Relaxed structures: amorphous Ca0.6Zr0.4O1.4 on GaN

The learned potential PET-MAD made the insulator by melting and quenching. DFT then relaxed each cell, the stacks only partly.

A periodic stack with two interfaces, and hydrogen caps where the channel is cut (Ca27Ga120H18N120O72Zr18), relaxed in r2SCAN:
375
Lattice="9.5674 5.5237 0 -9.5674 5.5237 0 0 0 48.3729" pbc="T T T"
Ga 6.392 5.427 -0.004
Ga -1.572 8.199 0.014
Ga 4.787 8.277 -0.002
Ga -3.194 5.524 0.061
Ga -1.564 2.764 0.386
N 0.028 1.807 0.608
N -7.982 4.627 0.603
N 1.616 4.563 0.636
N 4.784 4.601 0.649
N -6.353 7.332 0.604
N 0.029 7.311 0.631
N 3.194 7.343 0.593
N 6.404 7.313 0.608
N -1.577 10.067 0.629
N -4.771 4.57 0.678
N -1.579 4.608 0.688
N -3.192 7.361 0.661
Ga 0.033 1.82 2.607
Ga -7.972 4.606 2.552
Ga -4.79 4.603 2.6
Ga -1.591 4.631 2.644
Ga 1.602 4.599 2.572
Ga 4.776 4.601 2.583
Ga 6.359 7.347 2.619
Ga -6.37 7.359 2.555
Ga -3.194 7.375 2.594
Ga 0.009 7.362 2.573
Ga 3.18 7.359 2.554
Ga -1.588 10.117 2.576
N 0 0 3.237
N -4.784 2.762 3.237
N -1.595 2.762 3.237
N 1.595 2.762 3.237
N 4.784 2.762 3.237
N -6.378 5.524 3.237
N -3.189 5.524 3.237
N 0 5.524 3.237
N 3.189 5.524 3.237
N 6.378 5.524 3.237
N -1.595 8.286 3.237
N 1.595 8.286 3.237
Ga 0 0 5.194
Ga -4.784 2.762 5.194
Ga -1.595 2.762 5.194
Ga 1.595 2.762 5.194
Ga 4.784 2.762 5.194
Ga -6.378 5.524 5.194
Ga -3.189 5.524 5.194
Ga 0 5.524 5.194
Ga 3.189 5.524 5.194
Ga 6.378 5.524 5.194
Ga -1.595 8.286 5.194
Ga 1.595 8.286 5.194
N -3.189 1.841 5.835
N 0 1.841 5.835
N 3.189 1.841 5.835
N -7.973 4.603 5.835
N -4.784 4.603 5.835
N -1.595 4.603 5.835
N 1.595 4.603 5.835
N 4.784 4.603 5.835
N 7.973 4.603 5.835
N -3.189 7.365 5.835
N 0 7.365 5.835
N 3.189 7.365 5.835
Ga -3.189 1.841 7.792
Ga 0 1.841 7.792
Ga 3.189 1.841 7.792
Ga -7.973 4.603 7.792
Ga -4.784 4.603 7.792
Ga -1.595 4.603 7.792
Ga 1.595 4.603 7.792
Ga 4.784 4.603 7.792
Ga 7.973 4.603 7.792
Ga -3.189 7.365 7.792
Ga 0 7.365 7.792
Ga 3.189 7.365 7.792
N 0 0 8.432
N -4.784 2.762 8.432
N -1.595 2.762 8.432
N 1.595 2.762 8.432
N 4.784 2.762 8.432
N -6.378 5.524 8.432
N -3.189 5.524 8.432
N 0 5.524 8.432
N 3.189 5.524 8.432
N 6.378 5.524 8.432
N -1.595 8.286 8.432
N 1.595 8.286 8.432
Ga 0 0 10.389
Ga -4.784 2.762 10.389
Ga -1.595 2.762 10.389
Ga 1.595 2.762 10.389
Ga 4.784 2.762 10.389
Ga -6.378 5.524 10.389
Ga -3.189 5.524 10.389
Ga 0 5.524 10.389
Ga 3.189 5.524 10.389
Ga 6.378 5.524 10.389
Ga -1.595 8.286 10.389
Ga 1.595 8.286 10.389
N -3.189 1.841 11.029
N 0 1.841 11.029
N 3.189 1.841 11.029
N -7.973 4.603 11.029
N -4.784 4.603 11.029
N -1.595 4.603 11.029
N 1.595 4.603 11.029
N 4.784 4.603 11.029
N 7.973 4.603 11.029
N -3.189 7.365 11.029
N 0 7.365 11.029
N 3.189 7.365 11.029
H -3.189 1.841 12.049
H 0 1.841 12.049
H 3.189 1.841 12.049
H -7.973 4.603 12.049
H -1.595 4.603 12.049
H 4.784 4.603 12.049
H -3.189 7.365 12.049
H 0 7.365 12.049
H 3.189 7.365 12.049
H -3.189 1.841 16.009
H 0 1.841 16.009
H 3.189 1.841 16.009
H -7.973 4.603 16.009
H -1.595 4.603 16.009
H 4.784 4.603 16.009
H -3.189 7.365 16.009
H 0 7.365 16.009
H 3.189 7.365 16.009
N -3.189 1.841 17.029
N 0 1.841 17.029
N 3.189 1.841 17.029
N -7.973 4.603 17.029
N -4.784 4.603 17.029
N -1.595 4.603 17.029
N 1.595 4.603 17.029
N 4.784 4.603 17.029
N 7.973 4.603 17.029
N -3.189 7.365 17.029
N 0 7.365 17.029
N 3.189 7.365 17.029
Ga 0 0 17.669
Ga -4.784 2.762 17.669
Ga -1.595 2.762 17.669
Ga 1.595 2.762 17.669
Ga 4.784 2.762 17.669
Ga -6.378 5.524 17.669
Ga -3.189 5.524 17.669
Ga 0 5.524 17.669
Ga 3.189 5.524 17.669
Ga 6.378 5.524 17.669
Ga -1.595 8.286 17.669
Ga 1.595 8.286 17.669
N 0 0 19.626
N -4.784 2.762 19.626
N -1.595 2.762 19.626
N 1.595 2.762 19.626
N 4.784 2.762 19.626
N -6.378 5.524 19.626
N -3.189 5.524 19.626
N 0 5.524 19.626
N 3.189 5.524 19.626
N 6.378 5.524 19.626
N -1.595 8.286 19.626
N 1.595 8.286 19.626
Ga -3.189 1.841 20.266
Ga 0 1.841 20.266
Ga 3.189 1.841 20.266
Ga -7.973 4.603 20.266
Ga -4.784 4.603 20.266
Ga -1.595 4.603 20.266
Ga 1.595 4.603 20.266
Ga 4.784 4.603 20.266
Ga 7.973 4.603 20.266
Ga -3.189 7.365 20.266
Ga 0 7.365 20.266
Ga 3.189 7.365 20.266
N -3.189 1.841 22.223
N 0 1.841 22.223
N 3.189 1.841 22.223
N -7.973 4.603 22.223
N -4.784 4.603 22.223
N -1.595 4.603 22.223
N 1.595 4.603 22.223
N 4.784 4.603 22.223
N 7.973 4.603 22.223
N -3.189 7.365 22.223
N 0 7.365 22.223
N 3.189 7.365 22.223
Ga 0 0 22.863
Ga -4.784 2.762 22.863
Ga -1.595 2.762 22.863
Ga 1.595 2.762 22.863
Ga 4.784 2.762 22.863
Ga -6.378 5.524 22.863
Ga -3.189 5.524 22.863
Ga 0 5.524 22.863
Ga 3.189 5.524 22.863
Ga 6.378 5.524 22.863
Ga -1.595 8.286 22.863
Ga 1.595 8.286 22.863
N 0 0 24.82
N -4.784 2.762 24.82
N -1.595 2.762 24.82
N 1.595 2.762 24.82
N 4.784 2.762 24.82
N -6.378 5.524 24.82
N -3.189 5.524 24.82
N 0 5.524 24.82
N 3.189 5.524 24.82
N 6.378 5.524 24.82
N -1.595 8.286 24.82
N 1.595 8.286 24.82
Ga -3.159 1.827 25.448
Ga -4.796 4.635 25.409
Ga 3.165 7.349 25.423
Ga 0.002 1.845 25.502
Ga 3.19 1.861 25.503
Ga -7.976 4.615 25.467
Ga -1.597 4.597 25.459
Ga 1.588 4.605 25.475
Ga 4.778 4.605 25.511
Ga 7.976 4.606 25.491
Ga -3.191 7.384 25.503
Ga 0.008 7.365 25.467
N 3.182 1.924 27.449
N -4.845 4.645 27.357
N -1.639 4.593 27.383
N 1.556 4.648 27.405
N -7.983 4.654 27.388
N 0.06 7.382 27.406
N 3.196 7.372 27.387
N -3.172 1.845 27.452
N -0.022 1.873 27.471
N 7.966 4.635 27.451
N 4.757 4.655 27.476
N -3.173 7.413 27.48
Ga -4.779 2.797 27.648
Ga -3.226 5.542 27.998
Ga -0.066 5.544 28.033
Ga 0.022 0.023 28.1
Ga 1.565 2.827 28.102
Ga 3.129 5.549 28.117
Ga 6.361 5.515 28.123
Ga -6.427 5.603 28.108
Ga -1.516 8.298 28.062
Ga 1.649 8.348 28.055
Ga -1.595 2.803 28.162
Ga 4.777 2.814 28.211
O -3.441 5.216 29.759
O -0.404 5.35 29.83
O -1.062 8.331 29.85
O 1.994 8.655 29.831
O 1.454 3.105 29.928
O 2.827 5.715 29.928
O -6.371 5.774 29.886
O 4.821 3.028 30.022
O 6.426 5.58 30.017
O 0.035 11.022 29.964
O -1.733 2.679 30.054
Ca -5.674 4.117 31.002
Zr 1.289 4.811 30.991
Zr 7.968 6.295 31.045
Zr 0.402 9.052 31.018
Ca 3.085 2.059 31.095
Zr -2.087 4.641 31.069
Ca -2.855 8.447 31.245
Ca 4.512 5.256 31.478
O -1.1 10.01 32.031
O 0.744 7.147 32.109
O -2.217 6.44 32.182
O -3.704 4.155 32.268
O 2.647 4.152 32.295
O -0.364 4.504 32.361
O 2.01 9.544 32.6
O 7.259 6.745 32.835
O 5.566 3.877 32.971
O 3.98 7.17 33.021
O -6.138 6.656 33.198
Zr 2.155 7.619 33.541
Zr -0.697 6.192 33.554
Ca -3.702 2.62 33.702
Ca -3.928 6.15 33.703
Ca 7.393 4.634 34.005
Ca 3.737 3.358 34.137
Zr -7.019 5.223 34.323
O -1.137 8.085 34.266
O 1.174 6.165 34.671
O -5.154 4.825 35.127
O -1.933 5.623 35.073
O 2.211 8.771 35.19
O -8.171 6.126 35.588
O -4.263 7.515 35.553
Zr -1.981 7.688 36.105
O 3 4.381 36.236
O -2.437 9.601 36.387
Zr 1.576 5.85 36.712
Ca 3.953 8.582 36.746
Zr -4.792 5.966 36.996
Ca 1.722 2.422 37.114
O -0.216 7.301 37.105
Ca 0.927 9.595 37.116
Ca 4.97 3.602 37.255
Ca -1.741 4.656 37.252
O -3.905 4.198 37.61
O 0.581 4.411 37.694
O -6.527 4.779 37.672
O -2.977 6.797 37.709
O 2.643 7.089 37.787
O -5.824 7.397 37.95
O -1.588 2.615 38.446
O 0.993 1.929 39.262
O 0.494 9.996 39.346
Ca -0.925 0.718 39.369
Ca -1.426 7.355 39.451
O -1.506 5.105 39.603
Ca -6.913 5.953 39.565
Zr -0.097 3.639 39.654
Ca -3.226 3.703 39.749
Ca 2.138 8.139 39.877
O -2.333 8.886 40.839
O -6.279 4.183 40.982
O 0.3 7.482 40.976
O -1.261 2.647 41.171
O 1.088 4.354 41.163
O -5.604 7.045 41.448
O 2.82 6.725 41.567
Ca -0.408 9.426 41.676
O -3.666 4.046 41.962
Zr 1.046 6.091 42.186
Ca -3.606 7.951 42.345
Ca 2.027 2.627 42.387
Zr -5.669 5.338 42.51
Ca 4.49 7.742 42.519
Zr -1.722 3.987 42.722
O -1.2 5.866 42.865
O -7.272 6.159 43.476
O 0.209 3.545 43.803
O -4.381 6.137 44.042
O -0.317 9.522 43.952
O -5.872 3.725 44.059
O 3.174 3.708 44.159
O 6.362 3.759 44.202
O 1.425 6.16 44.189
O 4.997 6.415 44.309
O -2.661 3.717 44.524
Ca -8.027 4.702 45.101
Zr 1.343 4.346 45.234
Zr 4.759 4.577 45.178
Ca -1.501 6.171 45.204
Ca -6.169 7.262 45.305
Ca 3.027 7.37 45.346
Zr -4.431 4.578 45.394
Zr -1.573 9.636 45.431
Ca -2.877 1.755 45.497
O 9.244 5.469 46.431
O 1.657 2.71 46.474
O -4.565 2.785 46.543
O 4.783 2.99 46.527
O -0.001 5.161 46.54
O 6.425 5.302 46.501
O -6.101 5.367 46.49
O 3.158 5.38 46.458
O -1.519 8.033 46.538
O 1.581 8.478 46.512
O -3.128 5.487 46.633
Ga 1.637 2.738 48.297
Ga -6.347 5.479 48.327
Ga 0.037 5.478 48.341
Ga 3.191 5.485 48.318
Ga -4.766 8.287 48.324
Ga 1.582 8.297 48.282
Ga -0.024 11.009 48.261

A periodic stack with two interfaces, and hydrogen caps where the channel is cut (Ca27Ga120H18N120O72Zr18), relaxed in r2SCAN:
375
Lattice="9.5674 5.5237 0 -9.5674 5.5237 0 0 0 48.0087" pbc="T T T"
Ga 3.144 5.52 0.039
Ga -4.775 8.224 0.033
Ga 4.764 8.26 0.003
Ga -6.424 5.521 0.073
Ga 1.641 8.275 0.121
Ga -0.029 5.522 0.374
N -1.625 10.079 0.542
N 0.04 1.743 0.574
N -3.127 1.891 0.555
N -4.809 4.576 0.644
N 4.759 4.585 0.602
N -3.151 7.314 0.616
N -0.018 7.38 0.644
N -1.636 4.618 0.678
N 1.565 4.589 0.691
N -6.359 7.347 0.701
N 3.22 7.332 0.712
N 1.562 10.111 0.674
Ga -3.178 1.848 2.536
Ga 0.005 1.816 2.54
Ga -1.595 10.124 2.523
Ga -7.985 4.617 2.598
Ga -4.788 4.599 2.587
Ga -1.625 4.592 2.632
Ga 1.609 4.59 2.643
Ga 4.787 4.601 2.564
Ga -6.373 7.364 2.612
Ga -3.177 7.358 2.566
Ga -0.011 7.391 2.624
Ga 3.201 7.362 2.627
N 0 0 3.237
N -4.784 2.762 3.237
N -1.595 2.762 3.237
N 1.595 2.762 3.237
N 4.784 2.762 3.237
N -6.378 5.524 3.237
N -3.189 5.524 3.237
N 0 5.524 3.237
N 3.189 5.524 3.237
N 6.378 5.524 3.237
N -1.595 8.286 3.237
N 1.595 8.286 3.237
Ga 0 0 5.194
Ga -4.784 2.762 5.194
Ga -1.595 2.762 5.194
Ga 1.595 2.762 5.194
Ga 4.784 2.762 5.194
Ga -6.378 5.524 5.194
Ga -3.189 5.524 5.194
Ga 0 5.524 5.194
Ga 3.189 5.524 5.194
Ga 6.378 5.524 5.194
Ga -1.595 8.286 5.194
Ga 1.595 8.286 5.194
N -3.189 1.841 5.835
N 0 1.841 5.835
N 3.189 1.841 5.835
N -7.973 4.603 5.835
N -4.784 4.603 5.835
N -1.595 4.603 5.835
N 1.595 4.603 5.835
N 4.784 4.603 5.835
N 7.973 4.603 5.835
N -3.189 7.365 5.835
N 0 7.365 5.835
N 3.189 7.365 5.835
Ga -3.189 1.841 7.792
Ga 0 1.841 7.792
Ga 3.189 1.841 7.792
Ga -7.973 4.603 7.792
Ga -4.784 4.603 7.792
Ga -1.595 4.603 7.792
Ga 1.595 4.603 7.792
Ga 4.784 4.603 7.792
Ga 7.973 4.603 7.792
Ga -3.189 7.365 7.792
Ga 0 7.365 7.792
Ga 3.189 7.365 7.792
N 0 0 8.432
N -4.784 2.762 8.432
N -1.595 2.762 8.432
N 1.595 2.762 8.432
N 4.784 2.762 8.432
N -6.378 5.524 8.432
N -3.189 5.524 8.432
N 0 5.524 8.432
N 3.189 5.524 8.432
N 6.378 5.524 8.432
N -1.595 8.286 8.432
N 1.595 8.286 8.432
Ga 0 0 10.389
Ga -4.784 2.762 10.389
Ga -1.595 2.762 10.389
Ga 1.595 2.762 10.389
Ga 4.784 2.762 10.389
Ga -6.378 5.524 10.389
Ga -3.189 5.524 10.389
Ga 0 5.524 10.389
Ga 3.189 5.524 10.389
Ga 6.378 5.524 10.389
Ga -1.595 8.286 10.389
Ga 1.595 8.286 10.389
N -3.189 1.841 11.029
N 0 1.841 11.029
N 3.189 1.841 11.029
N -7.973 4.603 11.029
N -4.784 4.603 11.029
N -1.595 4.603 11.029
N 1.595 4.603 11.029
N 4.784 4.603 11.029
N 7.973 4.603 11.029
N -3.189 7.365 11.029
N 0 7.365 11.029
N 3.189 7.365 11.029
H -3.189 1.841 12.049
H 0 1.841 12.049
H 3.189 1.841 12.049
H -7.973 4.603 12.049
H -1.595 4.603 12.049
H 4.784 4.603 12.049
H -3.189 7.365 12.049
H 0 7.365 12.049
H 3.189 7.365 12.049
H -3.189 1.841 16.009
H 0 1.841 16.009
H 3.189 1.841 16.009
H -7.973 4.603 16.009
H -1.595 4.603 16.009
H 4.784 4.603 16.009
H -3.189 7.365 16.009
H 0 7.365 16.009
H 3.189 7.365 16.009
N -3.189 1.841 17.029
N 0 1.841 17.029
N 3.189 1.841 17.029
N -7.973 4.603 17.029
N -4.784 4.603 17.029
N -1.595 4.603 17.029
N 1.595 4.603 17.029
N 4.784 4.603 17.029
N 7.973 4.603 17.029
N -3.189 7.365 17.029
N 0 7.365 17.029
N 3.189 7.365 17.029
Ga 0 0 17.669
Ga -4.784 2.762 17.669
Ga -1.595 2.762 17.669
Ga 1.595 2.762 17.669
Ga 4.784 2.762 17.669
Ga -6.378 5.524 17.669
Ga -3.189 5.524 17.669
Ga 0 5.524 17.669
Ga 3.189 5.524 17.669
Ga 6.378 5.524 17.669
Ga -1.595 8.286 17.669
Ga 1.595 8.286 17.669
N 0 0 19.626
N -4.784 2.762 19.626
N -1.595 2.762 19.626
N 1.595 2.762 19.626
N 4.784 2.762 19.626
N -6.378 5.524 19.626
N -3.189 5.524 19.626
N 0 5.524 19.626
N 3.189 5.524 19.626
N 6.378 5.524 19.626
N -1.595 8.286 19.626
N 1.595 8.286 19.626
Ga -3.189 1.841 20.266
Ga 0 1.841 20.266
Ga 3.189 1.841 20.266
Ga -7.973 4.603 20.266
Ga -4.784 4.603 20.266
Ga -1.595 4.603 20.266
Ga 1.595 4.603 20.266
Ga 4.784 4.603 20.266
Ga 7.973 4.603 20.266
Ga -3.189 7.365 20.266
Ga 0 7.365 20.266
Ga 3.189 7.365 20.266
N -3.189 1.841 22.223
N 0 1.841 22.223
N 3.189 1.841 22.223
N -7.973 4.603 22.223
N -4.784 4.603 22.223
N -1.595 4.603 22.223
N 1.595 4.603 22.223
N 4.784 4.603 22.223
N 7.973 4.603 22.223
N -3.189 7.365 22.223
N 0 7.365 22.223
N 3.189 7.365 22.223
Ga 0 0 22.863
Ga -4.784 2.762 22.863
Ga -1.595 2.762 22.863
Ga 1.595 2.762 22.863
Ga 4.784 2.762 22.863
Ga -6.378 5.524 22.863
Ga -3.189 5.524 22.863
Ga 0 5.524 22.863
Ga 3.189 5.524 22.863
Ga 6.378 5.524 22.863
Ga -1.595 8.286 22.863
Ga 1.595 8.286 22.863
N 0 0 24.82
N -4.784 2.762 24.82
N -1.595 2.762 24.82
N 1.595 2.762 24.82
N 4.784 2.762 24.82
N -6.378 5.524 24.82
N -3.189 5.524 24.82
N 0 5.524 24.82
N 3.189 5.524 24.82
N 6.378 5.524 24.82
N -1.595 8.286 24.82
N 1.595 8.286 24.82
Ga 3.189 1.861 25.434
Ga -4.803 4.584 25.4
Ga -3.195 7.39 25.416
Ga 1.58 10.128 25.424
Ga -3.168 1.84 25.51
Ga 0.008 1.841 25.505
Ga -1.564 4.587 25.465
Ga 1.592 4.605 25.535
Ga 4.773 4.628 25.524
Ga 7.965 4.613 25.463
Ga 0.004 7.368 25.471
Ga 3.197 7.356 25.485
N 3.222 1.896 27.34
N -7.997 4.636 27.335
N -4.805 4.583 27.348
N 7.934 4.61 27.389
N -3.207 7.374 27.385
N 0.009 7.414 27.413
N 3.222 7.373 27.422
N 0.039 1.835 27.461
N -3.097 1.861 27.462
N -1.579 4.625 27.481
N 1.533 4.616 27.523
N 4.74 4.673 27.508
Ga -3.223 5.513 27.67
Ga -6.407 5.566 27.878
Ga -1.604 8.306 28.012
Ga 1.636 8.348 27.99
Ga -0.019 11.016 28.041
Ga -4.727 2.743 28.081
Ga 1.654 2.729 28.124
Ga 4.779 2.806 28.056
Ga 6.386 5.549 28.14
Ga -1.5 2.777 28.227
Ga -0.032 5.634 28.186
Ga 3.093 5.59 28.238
O -6.402 5.664 29.657
O -1.9 8.296 29.815
O 1.836 8.477 29.784
O 4.792 2.797 29.893
O -4.434 2.874 29.851
O -0.233 10.778 29.855
O 1.913 2.539 29.957
O 6.444 5.512 30.008
O -0.202 5.971 30.032
O -1.109 2.88 30.052
O 2.728 5.667 30.077
Ca -5.946 3.959 30.925
Ca 0.788 4.171 30.952
Zr -5.906 7.059 30.992
Zr -1.587 9.824 31.031
Ca -2.894 2.046 31.111
Ca 4.549 4.686 31.133
Ca 0.433 1.31 31.185
Ca -2.315 6.533 31.177
Zr 1.311 7.211 31.2
O -4.457 5.774 31.592
O -0.216 8.481 32.085
O -7.265 6.007 32.267
O 6.43 4.037 32.357
O 2.668 8.07 32.39
O 8.098 6.099 32.465
O 1.272 5.644 32.588
O 3.576 2.962 32.677
O 0.924 2.965 32.979
O -2.512 6.5 33.4
Ca 1.473 9.716 33.444
O -3.426 2.364 33.48
Ca -3.926 4.83 33.707
O 4.489 5.388 33.765
Zr 2.44 4.72 33.94
Zr 6.592 5.559 33.864
Zr 2.327 1.598 34.04
Ca -4.046 8.126 33.951
Ca -0.84 2.278 34.079
Ca -0.978 7.763 34.176
Ca 3.846 7.63 34.286
O 0.657 0.643 34.528
O -6.077 4.351 34.561
O -2.366 9.521 34.944
O -5.464 6.824 35.14
O 0.695 8.679 35.233
O 2.218 3.293 35.317
O 2.202 6.21 35.267
O 7.418 6.665 35.587
O -3.513 4.535 35.984
Ca -0.195 10.547 36.249
Zr -5.566 4.95 36.433
Zr -3.189 2.547 36.627
O 4.237 8.241 36.614
Zr 1.284 7.424 36.7
O -7.371 5.878 36.912
Ca 3.142 2.343 37.159
O -0.405 6.697 37.285
O -1.89 3.415 37.777
Ca -2.34 5.639 37.759
O -4.488 6.648 37.783
O 0.9 9.21 37.829
O 5.835 6.92 38.306
O 2.324 6.95 38.506
O -5.787 4.357 38.636
Zr 4.025 7.874 38.824
Zr -7.925 5.342 38.916
O -0.172 0.602 39.173
Ca 6.397 4.545 39.295
O -6.82 7.061 39.346
Ca -1.783 2.108 39.532
Ca 0.28 7.911 39.519
Zr -4.875 6.695 39.787
O -1.488 8.987 40.12
O -2.844 6.088 40.296
O 5.1 3.04 40.486
O 1.399 9.684 40.578
O 4.282 7.679 40.809
O 6.716 5.896 40.966
O -2.539 3.24 41.306
Ca -0.594 10.613 41.327
O -5.159 5.404 41.351
Ca -2.434 8.058 41.837
Ca 3.077 9.241 41.909
Zr -3.296 4.952 41.988
Ca 4.09 4.167 42.242
Zr 5.923 7.215 42.247
O -2.336 6.227 43.237
O -0.57 9.275 43.24
O -4.149 3.558 43.446
O -2.186 1.272 43.511
O 4.351 6.281 43.505
O 2.631 3.62 43.7
O -3.612 8.88 43.708
O -5.014 6.294 44.034
O 2.626 9.159 44.131
O 1.156 6.784 44.228
Ca 7.556 4.917 44.621
Ca 2.488 1.63 44.736
Zr -3.294 7.165 44.859
Zr 3.024 7.176 44.883
Zr 0.352 8.628 44.906
Ca 0.954 4.478 45.022
Zr -5.248 4.602 45.063
Ca 4.42 4.351 45.213
Ca -2.83 2.434 45.267
O -1.496 7.973 45.937
O -0.062 10.405 46.005
O -3.468 5.346 46.086
O 6.181 5.721 46.123
O 4.569 8.287 46.127
O -1.04 3.288 46.199
O 2.929 5.666 46.212
O -4.5 8.066 46.243
O 1.981 2.998 46.276
O -6.515 5.534 46.264
O 1.711 8.125 46.352
Ga 0.002 10.93 47.812
Ga -1.438 2.819 47.922
Ga 6.358 5.542 47.919
Ga -1.611 8.243 47.856
Ga 1.627 2.722 47.997
Ga -3.241 5.479 47.951
